Relaxed structures from a DFT study of an adatom of Se on free-standing monolayer h-BN

They can include metastable forms and reference structures, such as a clean host or a free molecule. Learned potentials proposed many of the starting structures, and made any amorphous part.

A slab (B81N81Se, charge -2), relaxed in HSE06:
163
Lattice="22.4557 0 0 -11.2278 19.4472 0 0 0 16" pbc="T T F"
N 9.981 1.439 6.518
N 12.477 1.439 6.518
B 8.728 2.156 6.537
B 11.229 2.157 6.519
B 13.73 2.156 6.536
N 8.733 3.6 6.537
N 11.229 3.6 6.522
N 13.725 3.6 6.536
B 9.979 4.319 6.528
B 12.479 4.319 6.527
N 7.485 5.761 6.538
N 9.981 5.761 6.525
N 12.477 5.761 6.524
N 14.973 5.761 6.536
B -3.735 6.477 6.548
B 6.233 6.479 6.54
B 8.73 6.481 6.529
B 11.229 6.482 6.525
B 13.727 6.481 6.527
B 16.225 6.479 6.536
N -3.74 7.923 6.515
N -1.246 7.925 6.513
N 1.248 7.925 6.515
N 3.742 7.923 6.518
N 6.237 7.923 6.521
N 8.733 7.923 6.524
N 11.229 7.923 6.525
N 13.725 7.923 6.522
N 16.22 7.922 6.517
B -4.986 8.642 6.51
B -2.492 8.641 6.503
B 0.001 8.641 6.502
B 2.494 8.641 6.506
B 4.988 8.642 6.513
B 7.484 8.644 6.522
B 9.98 8.646 6.529
B 12.477 8.646 6.528
B 14.974 8.644 6.519
N -4.988 10.084 6.496
N -2.493 10.084 6.482
N 0.001 10.085 6.478
N 2.495 10.084 6.484
N 4.99 10.084 6.5
N 7.485 10.084 6.521
N 9.981 10.085 6.538
N 12.477 10.085 6.537
N 14.972 10.084 6.517
B -6.236 10.806 6.509
B -3.74 10.804 6.486
B -1.246 10.803 6.474
B 1.248 10.803 6.475
B 3.743 10.804 6.489
B 6.238 10.806 6.513
B 8.733 10.81 6.539
B 13.724 10.81 6.537
N -6.235 12.244 6.514
N -3.74 12.244 6.481
N -1.246 12.244 6.464
N 1.248 12.244 6.466
N 3.742 12.244 6.484
N 6.237 12.244 6.518
B -7.485 12.972 6.547
B -4.989 12.967 6.502
B -2.494 12.965 6.473
B 0.001 12.964 6.464
B 2.496 12.965 6.475
B 4.991 12.967 6.506
N -4.987 14.404 6.511
N -2.493 14.404 6.476
N 0.001 14.404 6.464
N 2.495 14.404 6.478
N 4.989 14.404 6.515
B -3.743 15.126 6.499
B -1.247 15.125 6.473
B 1.249 15.125 6.474
B 3.745 15.126 6.502
N -3.74 16.564 6.511
N -1.246 16.564 6.481
N 1.248 16.564 6.482
N 3.742 16.564 6.514
B -2.496 17.285 6.502
B 0.001 17.284 6.486
B 2.498 17.285 6.503
N -2.494 18.725 6.514
N 0.001 18.725 6.496
N 2.496 18.725 6.515
B -3.748 19.443 6.547
B -1.249 19.444 6.509
B 1.251 19.444 6.51
B 3.751 19.443 6.548
N 4.99 1.438 6.641
N 7.485 1.438 6.555
N 14.973 1.438 6.555
N 17.468 1.438 6.641
B 6.226 2.154 6.594
B 16.231 2.154 6.593
N 3.741 3.601 6.644
N 6.237 3.6 6.581
N 16.221 3.599 6.579
N 18.717 3.6 6.641
B -2.483 4.312 6.632
B 2.485 4.312 6.635
B 4.979 4.314 6.596
B 7.479 4.317 6.553
B 14.979 4.317 6.551
B 17.478 4.314 6.594
N -2.492 5.763 6.571
N 0.001 5.766 6.58
N 2.495 5.763 6.574
N 4.989 5.761 6.558
N 17.469 5.761 6.555
B -1.244 6.478 6.556
B 1.246 6.478 6.558
B 3.737 6.478 6.551
B 11.229 10.812 6.552
N 8.733 12.246 6.558
N 11.229 12.246 6.581
N 13.725 12.246 6.555
B 7.487 12.972 6.551
B 9.982 12.978 6.596
B 12.476 12.978 6.594
N -7.482 14.405 6.569
N 7.484 14.405 6.573
N 9.98 14.407 6.643
N 12.477 14.407 6.641
B -8.734 15.139 6.631
B -6.239 15.129 6.553
B 6.241 15.129 6.557
B 8.736 15.139 6.635
N -6.233 16.563 6.576
N 6.235 16.563 6.58
B -7.491 17.29 6.648
B -4.994 17.286 6.553
B 4.996 17.285 6.556
N -4.988 18.724 6.569
N 4.99 18.724 6.571
B -6.25 19.442 6.631
B 6.252 19.442 6.632
B 3.723 2.148 6.7
B 18.735 2.148 6.699
N -1.245 3.605 6.675
N 1.247 3.604 6.677
B 0.001 4.313 6.652
B 11.229 15.149 6.7
N -8.728 16.564 6.673
N 8.73 16.565 6.677
B 7.494 17.29 6.651
N -7.481 18.724 6.673
N 7.484 18.723 6.675
N 2.497 1.44 6.796
N 19.961 1.44 6.796
B -1.222 2.146 6.814
B 1.225 2.146 6.817
N 11.229 16.565 6.796
B -9.98 17.313 6.814
B 9.982 17.314 6.817
B -8.755 19.433 6.814
B 8.758 19.433 6.814
N 0 1.456 6.929
N -9.964 18.717 6.928
N 9.967 18.719 6.929
B 0.003 -0.002 7.434
Se -11.197 19.43 9.536

A slab (B81N81Se, net moment 2 μB), relaxed in HSE06:
163
Lattice="22.4557 0 0 -11.2278 19.4472 0 0 0 16" pbc="T T F"
B 4.985 0.004 0.047
B 7.48 0.004 0.045
B 9.975 0.004 0.044
B 12.47 0.004 0.043
B 14.965 0.004 0.043
B 17.46 0.004 0.043
B 19.954 0.004 0.045
N -0.006 1.444 0.044
N 4.984 1.444 0.048
N 7.48 1.444 0.045
N 9.975 1.444 0.044
N 12.47 1.444 0.043
N 14.965 1.444 0.043
N 17.46 1.444 0.043
N 19.955 1.444 0.043
B 1.241 2.165 0.048
B 3.737 2.165 0.05
B 6.232 2.164 0.046
B 8.727 2.164 0.045
B 11.222 2.164 0.044
B 13.717 2.164 0.043
B 16.212 2.164 0.043
B 18.707 2.164 0.043
B 21.202 2.165 0.044
N -1.253 3.605 0.043
N 1.242 3.605 0.046
N 3.737 3.605 0.048
N 6.232 3.605 0.046
N 8.727 3.605 0.045
N 11.222 3.605 0.044
N 13.717 3.605 0.043
N 16.212 3.605 0.043
N 18.707 3.605 0.042
B -0.006 4.325 0.044
B 2.489 4.325 0.047
B 4.985 4.325 0.047
B 7.48 4.325 0.045
B 9.975 4.325 0.044
B 12.47 4.325 0.043
B 14.965 4.325 0.043
B 17.46 4.325 0.042
B 19.955 4.325 0.043
N -2.501 5.766 0.043
N -0.006 5.766 0.044
N 2.489 5.766 0.046
N 4.984 5.766 0.046
N 7.479 5.766 0.045
N 9.975 5.766 0.044
N 12.47 5.766 0.044
N 14.965 5.766 0.043
N 17.46 5.766 0.042
B -1.253 6.486 0.043
B 1.242 6.486 0.045
B 3.737 6.486 0.045
B 6.232 6.486 0.045
B 8.727 6.486 0.045
B 11.222 6.486 0.044
B 13.717 6.486 0.043
B 16.212 6.486 0.043
B 18.707 6.486 0.043
N -3.748 7.927 0.043
N -1.253 7.926 0.043
N 1.242 7.926 0.044
N 3.737 7.926 0.045
N 6.232 7.926 0.045
N 8.727 7.926 0.045
N 11.222 7.926 0.044
N 13.717 7.926 0.044
N 16.212 7.926 0.043
B -2.501 8.647 0.043
B -0.006 8.647 0.043
B 2.489 8.647 0.044
B 4.984 8.647 0.045
B 7.479 8.647 0.045
B 9.975 8.647 0.045
B 12.47 8.647 0.044
B 14.965 8.647 0.043
B 17.46 8.647 0.043
N -4.996 10.087 0.043
N -2.501 10.087 0.043
N -0.006 10.087 0.043
N 2.489 10.087 0.044
N 4.984 10.087 0.045
N 7.479 10.087 0.045
N 9.975 10.087 0.045
N 12.47 10.087 0.045
N 14.965 10.087 0.043
B -3.748 10.808 0.043
B -1.253 10.808 0.043
B 1.242 10.808 0.044
B 3.737 10.808 0.044
B 6.232 10.808 0.045
B 8.727 10.807 0.045
B 11.222 10.807 0.045
B 13.717 10.807 0.044
B 16.212 10.808 0.043
N -6.243 12.248 0.043
N -3.748 12.248 0.043
N -1.253 12.248 0.043
N 1.242 12.248 0.044
N 3.737 12.248 0.044
N 6.232 12.248 0.045
N 8.727 12.248 0.046
N 11.222 12.248 0.046
N 13.717 12.248 0.044
B -4.996 12.968 0.043
B -2.501 12.968 0.043
B -0.006 12.968 0.043
B 2.489 12.968 0.044
B 4.984 12.968 0.045
B 7.479 12.968 0.046
B 9.975 12.968 0.047
B 12.47 12.968 0.046
B 14.965 12.968 0.044
N -7.491 14.409 0.044
N -4.996 14.409 0.043
N -2.501 14.409 0.043
N -0.006 14.409 0.043
N 2.489 14.409 0.044
N 4.984 14.409 0.045
N 7.48 14.409 0.046
N 9.975 14.409 0.048
N 12.47 14.409 0.047
B -6.243 15.129 0.044
B -3.748 15.129 0.043
B -1.253 15.129 0.043
B 1.242 15.129 0.043
B 3.737 15.129 0.044
B 6.232 15.129 0.045
B 8.727 15.129 0.047
B 11.222 15.128 0.05
B 13.717 15.129 0.046
N -8.738 16.569 0.046
N -6.243 16.57 0.044
N -3.748 16.57 0.044
N -1.253 16.57 0.043
N 1.242 16.57 0.043
N 3.737 16.57 0.044
N 6.232 16.57 0.045
N 8.727 16.57 0.047
B -7.491 17.29 0.047
B -4.996 17.29 0.044
B -2.501 17.29 0.044
B -0.006 17.29 0.043
B 2.489 17.29 0.044
B 4.984 17.29 0.044
B 7.479 17.29 0.045
B 9.974 17.29 0.049
N -7.491 18.731 0.047
N -4.996 18.731 0.045
N -2.501 18.73 0.044
N -0.006 18.73 0.043
N 2.489 18.73 0.043
N 4.984 18.731 0.043
N 7.479 18.731 0.044
N 9.974 18.731 0.046
B 2.492 0.004 0.054
B 22.448 0.005 0.054
N 2.489 1.444 0.053
N 11.222 16.57 0.053
B 12.47 17.288 0.054
N -9.986 18.73 0.065
Se -10.103 18.761 3.502

A slab (B81N81Se, charge -1, net moment 1 μB), relaxed in HSE06:
163
Lattice="22.4557 0 0 -11.2278 19.4472 0 0 0 16" pbc="T T F"
N 0 1.442 6.525
N 19.96 1.442 6.521
B 21.208 2.154 6.547
N 8.731 16.565 6.531
N 11.229 16.565 6.532
N -9.978 18.726 6.53
N 7.483 18.726 6.524
N 9.98 18.727 6.464
B 8.738 19.444 6.545
B 7.483 -0.002 6.595
B 9.98 -0.001 6.594
B 12.478 -0.002 6.59
N 2.495 1.44 6.566
N 4.99 1.44 6.588
N 7.485 1.44 6.594
N 9.98 1.44 6.593
N 12.476 1.44 6.588
N 14.971 1.44 6.578
N 17.466 1.44 6.557
B 1.24 2.155 6.561
B 3.736 2.157 6.584
B 6.234 2.159 6.594
B 8.732 2.159 6.595
B 11.229 2.159 6.592
B 13.727 2.159 6.585
B 16.225 2.157 6.574
B 18.72 2.155 6.554
N -1.247 3.602 6.559
N 1.247 3.602 6.57
N 3.742 3.601 6.587
N 6.237 3.601 6.594
N 8.733 3.601 6.594
N 11.228 3.601 6.591
N 13.724 3.601 6.586
N 16.219 3.601 6.577
N 18.714 3.602 6.564
B -2.493 4.317 6.571
B -0.002 4.317 6.575
B 2.491 4.318 6.585
B 4.986 4.319 6.594
B 7.483 4.32 6.596
B 9.98 4.321 6.594
B 12.477 4.32 6.59
B 14.974 4.319 6.585
B 17.47 4.318 6.577
N -2.495 5.763 6.58
N 0 5.763 6.583
N 2.494 5.763 6.59
N 4.989 5.762 6.596
N 7.485 5.762 6.597
N 9.98 5.762 6.595
N 12.476 5.762 6.591
N 14.971 5.762 6.587
N 17.466 5.763 6.583
B -3.741 6.48 6.586
B -1.248 6.48 6.586
B 1.246 6.48 6.591
B 3.74 6.481 6.596
B 6.236 6.482 6.599
B 8.732 6.483 6.598
B 11.229 6.483 6.595
B 13.725 6.482 6.592
B 16.22 6.481 6.589
N -3.742 7.924 6.59
N -1.248 7.924 6.59
N 1.247 7.924 6.594
N 3.742 7.923 6.597
N 6.237 7.923 6.599
N 8.733 7.923 6.599
N 11.228 7.923 6.596
N 13.723 7.923 6.594
N 16.219 7.923 6.591
B -4.989 8.643 6.593
B -2.495 8.642 6.592
B 0 8.642 6.594
B 2.494 8.643 6.597
B 4.989 8.644 6.6
B 7.485 8.645 6.6
B 9.98 8.645 6.599
B 12.476 8.645 6.597
B 14.972 8.644 6.595
N -4.99 10.084 6.595
N -2.495 10.084 6.594
N 0 10.084 6.595
N 2.495 10.084 6.597
N 4.99 10.084 6.6
N 7.485 10.084 6.6
N 9.98 10.084 6.599
N 12.476 10.084 6.598
N 14.971 10.084 6.596
B -6.237 10.805 6.597
B -3.742 10.804 6.596
B -1.248 10.804 6.595
B 1.247 10.804 6.597
B 3.742 10.805 6.599
B 6.238 10.807 6.6
B 8.733 10.808 6.599
B 11.228 10.808 6.598
B 13.723 10.807 6.598
N -6.237 12.244 6.597
N -3.742 12.244 6.596
N -1.247 12.244 6.595
N 1.247 12.244 6.596
N 3.742 12.244 6.597
N 6.237 12.245 6.596
N 8.733 12.245 6.593
N 11.228 12.245 6.593
N 13.724 12.245 6.596
B -7.486 12.967 6.597
B -4.991 12.965 6.598
B -2.495 12.965 6.597
B 0 12.965 6.596
B 2.496 12.965 6.597
B 4.991 12.967 6.596
B 7.486 12.97 6.592
B 9.98 12.972 6.59
B 12.475 12.97 6.593
N -7.484 14.405 6.592
N -4.989 14.405 6.597
N -2.495 14.405 6.596
N 0 14.405 6.595
N 2.494 14.405 6.594
N 4.989 14.405 6.589
N 7.484 14.405 6.578
N 9.98 14.406 6.572
N 12.476 14.405 6.58
B -8.736 15.13 6.585
B -6.24 15.127 6.595
B -3.744 15.125 6.597
B -1.247 15.125 6.596
B 1.249 15.125 6.595
B 3.745 15.127 6.591
B 6.241 15.13 6.582
B 8.734 15.134 6.567
B 11.227 15.134 6.568
N -8.732 16.566 6.571
N -6.237 16.565 6.591
N -3.742 16.565 6.596
N -1.247 16.565 6.595
N 1.247 16.565 6.592
N 3.742 16.565 6.585
N 6.237 16.566 6.566
B -7.49 17.287 6.583
B -4.993 17.286 6.595
B -2.496 17.286 6.596
B 0.001 17.286 6.594
B 2.498 17.286 6.589
B 4.995 17.287 6.577
B 7.491 17.29 6.552
B 9.98 17.293 6.552
B 12.469 17.29 6.557
N -7.485 18.726 6.576
N -4.99 18.726 6.593
N -2.495 18.726 6.595
N 0 18.726 6.592
N 2.495 18.726 6.585
N 4.99 18.726 6.568
B -8.741 19.444 6.564
B -6.243 19.445 6.588
B 3.748 19.445 6.58
B 6.246 19.444 6.556
B 11.223 19.444 6.55
Se 9.991 18.739 9.536

A slab (B81N81Se, charge +1, net moment 1 μB), relaxed in rev-vdW-DF2:
163
Lattice="22.5838 0 0 -11.2919 19.5581 0 0 0 16" pbc="T T F"
N 10.037 1.449 6.743
B 8.784 2.174 6.741
B 11.291 2.174 6.742
N 6.274 3.622 6.749
N 8.783 3.622 6.73
N 11.292 3.622 6.732
B 7.529 4.347 6.733
B 10.037 4.347 6.726
B 12.546 4.347 6.738
N 5.019 5.795 6.741
N 7.528 5.795 6.724
N 10.037 5.795 6.72
N 12.546 5.795 6.731
B 3.765 6.52 6.748
B 6.274 6.52 6.729
B 8.783 6.519 6.72
B 11.291 6.519 6.724
B 13.8 6.52 6.74
N 3.764 7.968 6.74
N 6.273 7.968 6.727
N 8.783 7.968 6.723
N 11.292 7.968 6.728
N 13.801 7.968 6.74
B 2.51 8.693 6.746
B 5.019 8.692 6.734
B 7.528 8.691 6.728
B 10.037 8.691 6.73
B 12.547 8.691 6.738
B 15.055 8.692 6.749
N 2.509 10.141 6.745
N 5.019 10.141 6.739
N 7.528 10.14 6.74
N 10.037 10.14 6.746
B 1.255 10.865 6.75
B 3.764 10.865 6.746
B 6.273 10.864 6.747
B 5.024 0.002 6.805
B 7.529 0.001 6.767
B 10.037 0.001 6.753
B 12.545 0.001 6.764
B 15.051 0.002 6.801
N 5.02 1.45 6.792
N 7.529 1.449 6.755
N 12.546 1.449 6.755
N 15.055 1.45 6.793
B 3.77 2.177 6.808
B 6.276 2.175 6.764
B 13.798 2.175 6.766
B 16.304 2.177 6.813
N 1.257 3.623 6.818
N 3.766 3.623 6.782
N 13.801 3.622 6.754
N 16.309 3.623 6.791
N 18.818 3.623 6.83
B -2.511 4.349 6.828
B 0.003 4.349 6.821
B 5.022 4.348 6.756
B 15.053 4.348 6.765
B 2.513 4.35 6.787
B 17.561 4.35 6.798
N -2.51 5.793 6.797
N 0 5.794 6.79
N 2.51 5.795 6.766
N 15.055 5.795 6.753
N 17.564 5.795 6.778
B -3.765 6.52 6.78
B -1.254 6.521 6.785
B 1.256 6.52 6.77
B 16.309 6.52 6.761
N -3.764 7.967 6.766
N -1.255 7.967 6.768
N 1.255 7.968 6.756
N 16.31 7.968 6.754
B -5.019 8.693 6.759
B -2.509 8.692 6.764
B 0 8.692 6.758
N -5.019 10.141 6.759
N -2.51 10.141 6.758
N 0 10.141 6.752
N 12.547 10.14 6.751
N 15.056 10.141 6.756
B -6.273 10.865 6.763
B -3.765 10.865 6.76
B -1.255 10.866 6.755
B 8.783 10.862 6.753
B 11.292 10.862 6.76
B 13.801 10.864 6.763
N -6.274 12.315 6.774
N -3.765 12.315 6.764
N -1.255 12.315 6.756
N 1.255 12.315 6.753
N 3.764 12.315 6.757
N 6.273 12.314 6.766
N 8.783 12.313 6.78
N 11.292 12.312 6.788
N 13.801 12.314 6.783
B -7.528 13.037 6.789
B -5.019 13.039 6.774
B -2.509 13.039 6.762
B -0.001 13.039 6.756
B 2.509 13.039 6.76
B 5.019 13.037 6.771
B 7.527 13.033 6.786
B 10.037 13.032 6.805
B 12.547 13.033 6.802
N -7.53 14.488 6.811
N -5.02 14.488 6.784
N -2.51 14.488 6.765
N 0 14.488 6.76
N 2.51 14.488 6.77
N 5.02 14.488 6.792
N 7.528 14.485 6.818
N 12.546 14.485 6.837
B -8.782 15.209 6.842
B -6.273 15.212 6.803
B -3.764 15.212 6.775
B -1.255 15.213 6.762
B 1.255 15.212 6.766
B 3.763 15.211 6.788
B 6.272 15.208 6.823
N -6.275 16.662 6.813
N -3.765 16.661 6.777
N -1.255 16.661 6.762
N 1.255 16.661 6.769
N 3.765 16.662 6.8
B -7.525 17.386 6.843
B -5.017 17.386 6.792
B -2.509 17.385 6.766
B -0.001 17.385 6.763
B 2.508 17.386 6.783
B 5.015 17.385 6.832
N -7.526 18.835 6.84
N -5.018 18.834 6.787
N -2.509 18.834 6.76
N 0 18.834 6.758
N 2.509 18.834 6.781
N 5.017 18.835 6.833
B 2.522 0.006 6.878
B 17.552 0.005 6.875
N 17.563 1.45 6.859
N 0.003 1.453 6.923
N 2.512 1.45 6.853
N 20.072 1.452 6.942
B -1.253 2.183 6.915
B 1.265 2.182 6.861
B 18.809 2.182 6.873
N -1.255 3.62 6.855
N 10.037 14.484 6.85
B 8.78 15.199 6.86
B 11.293 15.198 6.875
N -8.786 16.662 6.873
N 6.275 16.662 6.857
N 8.781 16.655 6.923
N 11.292 16.656 6.947
B -10.03 17.381 6.931
B 7.521 17.379 6.917
N -10.033 18.836 6.95
N 7.524 18.835 6.945
B 0.046 0.03 7.045
B 20.028 0.027 7.044
B 10.035 17.33 7.045
N 10.039 18.832 7.252
Se 10.03 18.838 9.28

A slab (B81N81Se), relaxed in rev-vdW-DF2:
163
Lattice="22.5838 0 0 -11.2919 19.5581 0 0 0 16" pbc="T T F"
B 5.021 0.001 6.816
B 7.529 0 6.786
B 10.037 0 6.777
B 12.546 0 6.786
B 15.054 0.001 6.816
N 5.02 1.449 6.815
N 7.528 1.449 6.787
N 10.037 1.449 6.778
N 12.546 1.449 6.787
N 15.055 1.449 6.816
B 3.766 2.174 6.834
B 6.274 2.174 6.798
B 8.783 2.173 6.781
B 11.292 2.173 6.781
B 13.8 2.174 6.798
B 16.309 2.174 6.835
N 1.256 3.624 6.837
N 3.765 3.623 6.816
N 6.274 3.622 6.792
N 8.783 3.622 6.78
N 11.292 3.622 6.78
N 13.801 3.622 6.793
N 16.31 3.623 6.816
N 18.819 3.624 6.838
B -2.51 4.347 6.834
B 0.001 4.347 6.834
B 2.511 4.348 6.816
B 5.019 4.347 6.798
B 7.528 4.346 6.783
B 10.037 4.346 6.778
B 12.546 4.346 6.783
B 15.055 4.347 6.798
B 17.564 4.348 6.816
N -2.509 5.795 6.805
N 0 5.795 6.805
N 2.51 5.796 6.796
N 5.019 5.795 6.787
N 7.528 5.795 6.78
N 10.037 5.795 6.777
N 12.546 5.795 6.78
N 15.056 5.795 6.787
N 17.565 5.796 6.796
B -3.764 6.52 6.793
B -1.255 6.519 6.797
B 1.255 6.52 6.793
B 3.764 6.52 6.787
B 6.274 6.519 6.781
B 8.783 6.519 6.778
B 11.292 6.519 6.778
B 13.801 6.519 6.781
B 16.31 6.52 6.786
N -3.764 7.968 6.778
N -1.255 7.968 6.779
N 1.255 7.968 6.778
N 3.764 7.968 6.777
N 6.273 7.968 6.778
N 8.783 7.968 6.78
N 11.292 7.968 6.78
N 13.801 7.968 6.778
N 16.31 7.968 6.777
B -5.019 8.693 6.774
B -2.509 8.692 6.774
B 0 8.692 6.774
B 2.509 8.693 6.774
B 5.019 8.692 6.777
B 7.528 8.692 6.781
B 10.037 8.692 6.784
B 12.546 8.692 6.781
B 15.056 8.692 6.777
N -5.019 10.141 6.769
N -2.509 10.141 6.765
N 0 10.141 6.765
N 2.509 10.141 6.769
N 5.018 10.141 6.777
N 7.528 10.141 6.787
N 10.037 10.141 6.793
N 12.547 10.141 6.787
N 15.056 10.141 6.777
B -6.273 10.866 6.774
B -3.764 10.866 6.766
B -1.255 10.866 6.763
B 1.255 10.866 6.766
B 3.764 10.866 6.774
B 6.273 10.865 6.787
B 8.783 10.865 6.798
B 11.292 10.865 6.798
B 13.801 10.865 6.786
N -6.273 12.314 6.778
N -3.764 12.314 6.765
N -1.255 12.314 6.76
N 1.255 12.314 6.765
N 3.764 12.314 6.778
N 6.273 12.314 6.797
N 8.782 12.313 6.816
N 11.292 12.313 6.816
N 13.801 12.314 6.796
B -7.528 13.038 6.793
B -5.019 13.039 6.773
B -2.509 13.039 6.763
B 0 13.039 6.763
B 2.509 13.039 6.774
B 5.019 13.038 6.793
B 7.527 13.037 6.816
B 10.037 13.037 6.835
B 12.547 13.037 6.816
N -7.528 14.488 6.805
N -5.019 14.488 6.779
N -2.509 14.488 6.765
N 0 14.488 6.765
N 2.51 14.488 6.779
N 5.019 14.488 6.805
N 7.527 14.486 6.838
N 12.547 14.486 6.838
B -8.782 15.211 6.834
B -6.273 15.212 6.796
B -3.764 15.212 6.773
B -1.255 15.212 6.766
B 1.255 15.212 6.773
B 3.764 15.212 6.797
B 6.273 15.211 6.834
N -6.274 16.661 6.805
N -3.764 16.661 6.778
N -1.255 16.661 6.769
N 1.255 16.661 6.778
N 3.764 16.661 6.805
B -7.527 17.385 6.834
B -5.018 17.385 6.792
B -2.509 17.385 6.774
B 0 17.385 6.774
B 2.509 17.385 6.793
B 5.018 17.385 6.834
N -7.526 18.834 6.837
N -5.018 18.834 6.796
N -2.509 18.834 6.777
N 0 18.834 6.777
N 2.509 18.834 6.796
N 5.017 18.834 6.838
B 2.515 0.001 6.879
B 17.559 0.001 6.879
N 2.511 1.45 6.871
N 17.563 1.45 6.872
N 0.003 1.454 6.93
N 20.071 1.454 6.931
B -1.255 2.177 6.913
B 1.259 2.178 6.879
B 18.816 2.177 6.879
N -1.255 3.621 6.855
N 10.037 14.485 6.872
B 8.781 15.206 6.879
B 11.294 15.206 6.879
N -8.783 16.661 6.855
N 6.274 16.661 6.855
N 8.779 16.655 6.931
N 11.295 16.655 6.931
B -10.034 17.383 6.913
B 7.525 17.383 6.913
N -10.031 18.834 6.93
N 7.521 18.834 6.93
B 0.037 0.022 7.058
B 20.037 0.021 7.059
B 10.037 17.342 7.059
N 10.037 18.834 7.178
Se 10.037 18.832 9.24

A slab (B81N81Se, charge -1, net moment 1 μB), relaxed in rev-vdW-DF2:
163
Lattice="22.5838 0 0 -11.2919 19.5581 0 0 0 16" pbc="T T F"
N -2.509 10.142 6.548
N 0 10.142 6.546
N 2.509 10.142 6.55
B -3.764 10.866 6.548
B -1.255 10.866 6.542
B 1.254 10.866 6.544
N -3.763 12.314 6.542
N -1.254 12.315 6.534
N 1.254 12.315 6.537
N 3.763 12.315 6.549
B -2.51 13.039 6.537
B 0 13.039 6.535
B 2.509 13.039 6.544
N -2.509 14.487 6.537
N 0 14.487 6.535
N 2.508 14.487 6.546
B -3.765 15.212 6.549
B -1.255 15.212 6.538
B 1.255 15.212 6.543
N -1.254 16.66 6.543
N 1.254 16.66 6.549
B 0 17.385 6.549
B 7.524 -0.001 6.583
B 10.036 -0.001 6.563
B 12.548 -0.001 6.57
B 15.059 -0.002 6.6
N 7.527 1.448 6.591
N 10.037 1.448 6.571
N 12.547 1.448 6.577
N 15.056 1.448 6.608
B 6.266 2.17 6.618
B 8.779 2.171 6.581
B 11.292 2.172 6.575
B 13.804 2.171 6.593
B 16.317 2.17 6.638
N 6.272 3.621 6.612
N 8.781 3.621 6.583
N 11.292 3.622 6.578
N 13.802 3.621 6.594
N 16.311 3.621 6.63
B 2.502 4.34 6.647
B 5.011 4.342 6.621
B 7.523 4.344 6.593
B 10.035 4.345 6.579
B 12.548 4.345 6.584
B 15.06 4.344 6.606
B 17.572 4.342 6.638
N -2.509 5.797 6.615
N 0 5.798 6.614
N 2.508 5.796 6.606
N 5.017 5.795 6.596
N 7.526 5.795 6.583
N 10.036 5.795 6.577
N 12.547 5.795 6.581
N 15.056 5.795 6.593
N 17.566 5.795 6.608
B -3.761 6.517 6.6
B -1.253 6.517 6.6
B 1.253 6.517 6.597
B 3.76 6.517 6.591
B 6.269 6.518 6.583
B 8.78 6.519 6.578
B 11.291 6.52 6.578
B 13.803 6.519 6.583
B 16.314 6.518 6.592
N -3.764 7.969 6.574
N -1.255 7.97 6.571
N 1.254 7.97 6.57
N 3.763 7.969 6.57
N 6.272 7.968 6.571
N 8.782 7.969 6.574
N 11.291 7.969 6.576
N 13.801 7.969 6.577
N 16.311 7.968 6.576
B -5.017 8.692 6.569
B -2.508 8.692 6.564
B 0 8.692 6.562
B 2.508 8.692 6.563
B 5.016 8.692 6.566
B 7.526 8.694 6.572
B 10.036 8.695 6.577
B 12.547 8.695 6.578
B 15.057 8.693 6.573
N -5.018 10.142 6.556
N 5.018 10.142 6.558
N 7.527 10.142 6.57
N 10.037 10.143 6.581
N 12.546 10.142 6.581
N 15.056 10.142 6.568
B -6.273 10.867 6.561
B 3.763 10.866 6.552
B 6.272 10.868 6.566
B 8.782 10.87 6.581
B 11.291 10.871 6.59
B 13.801 10.87 6.579
N -6.272 12.314 6.561
N 6.272 12.315 6.569
N 8.782 12.316 6.593
N 11.291 12.316 6.608
N 13.801 12.316 6.588
B -7.529 13.043 6.581
B -5.019 13.04 6.552
B 5.019 13.04 6.562
B 7.528 13.044 6.589
B 10.037 13.048 6.618
B 12.546 13.047 6.615
N -7.526 14.487 6.593
N -5.017 14.487 6.556
N 5.017 14.487 6.569
N 7.526 14.488 6.604
N 12.547 14.489 6.649
B -8.784 15.219 6.637
B -6.275 15.214 6.581
B 3.764 15.213 6.562
B 6.274 15.215 6.595
B 8.784 15.221 6.645
N -6.271 16.659 6.597
N -3.763 16.66 6.556
N 3.762 16.66 6.571
N 6.27 16.659 6.613
B -7.532 17.387 6.648
B -5.021 17.385 6.582
B -2.511 17.385 6.553
B 2.51 17.385 6.565
B 5.021 17.385 6.6
N -5.018 18.833 6.595
N -2.509 18.833 6.563
N 0 18.833 6.558
N 2.509 18.833 6.575
N 5.017 18.833 6.615
B -6.28 19.556 6.639
N 5.017 1.448 6.652
N 17.566 1.448 6.675
B 3.75 2.166 6.696
B 18.832 2.166 6.72
N -1.254 3.625 6.686
N 1.253 3.624 6.679
N 3.762 3.622 6.655
N 18.821 3.622 6.675
B -2.503 4.341 6.659
B 0 4.342 6.663
N 10.036 14.489 6.652
B 11.291 15.227 6.693
N -8.779 16.659 6.669
N 8.78 16.661 6.677
B 7.532 17.388 6.662
N -7.524 18.832 6.67
N 7.525 18.832 6.686
B 6.281 19.555 6.659
N 2.509 1.449 6.771
N 20.074 1.449 6.798
B -1.239 2.165 6.79
B 1.238 2.164 6.784
N 11.291 16.661 6.769
B -10.036 17.396 6.78
B 10.036 17.404 6.783
B 8.797 19.549 6.79
B -8.792 19.551 6.781
N -0.002 1.463 6.879
N -10.02 18.824 6.874
N 10.024 18.828 6.879
B 0.002 -0.001 7.265
Se -11.019 19.401 9.466
